Relaxed point defects in AlIn6As7 (R3)

Each is one defect in a periodic cell, named by the atoms that it adds and removes. Nearby atoms may have rearranged, and its site needn't be the most stable one. Unless it was free, the lattice is the bulk crystal's, which may come from another functional.

One As vacancy (Al4As27In24, charge +3), relaxed in r2SCAN+rVV10:
55
Lattice="-5.6278 -9.7477 0 5.6278 -9.7477 0 0 -6.4984 13.8997" pbc="T T T"
As 0.043 -19.52 2.449
As 0.756 -15.298 2.527
As -2.393 -12.56 2.549
As -1.475 -8.238 2.621
As 2.291 -6.898 2.632
As -0.719 -4.317 2.637
In 1.642 -17.625 3.428
In -4.834 -12.09 3.491
Al 0.028 -6.511 3.536
In -1.623 -14.844 3.569
In 3.529 -8.926 3.623
In 2.564 -13.918 3.707
In -1.249 -10.57 3.711
As 1.619 -17.655 6.049
As -0.021 -6.479 5.967
As -4.792 -12.068 6.089
As 3.213 -9.303 6.13
As -1.514 -14.806 6.168
As 2.293 -13.391 6.206
As -0.762 -10.793 6.225
In -4.002 -14.416 6.927
In 0.765 -8.771 6.938
In -0.772 -17.181 7.027
In 3.196 -15.783 6.969
Al -0.036 -13.031 6.953
In 4.071 -11.621 7.01
In -3.232 -10.195 7.047
As -0.01 -12.982 9.401
As -4.013 -14.407 9.534
As -1.517 -21.274 9.625
As -0.787 -17.299 9.647
As 3.222 -15.76 9.573
As 0.804 -8.82 9.551
As 2.286 -19.895 9.661
In 0.758 -15.3 10.346
In -2.424 -12.509 10.337
Al -0.031 -19.501 10.401
In -3.227 -16.712 10.447
In 4.843 -13.911 10.437
In 1.618 -11.162 10.359
In -1.603 -8.341 10.447
As -0.064 -19.545 12.88
As 0.762 -15.258 13.009
As -2.376 -12.539 12.967
As 1.621 -11.157 12.99
As -0.773 -23.783 13.073
As 4.155 -18.042 13.124
As -3.386 -16.661 13.081
In 1.615 -17.649 13.34
In 0.829 -21.844 13.79
In -2.467 -18.977 13.819
Al 5.591 -16.203 13.886
In -1.681 -14.877 13.892
In 2.445 -13.452 13.894
In -0.792 -10.718 13.895
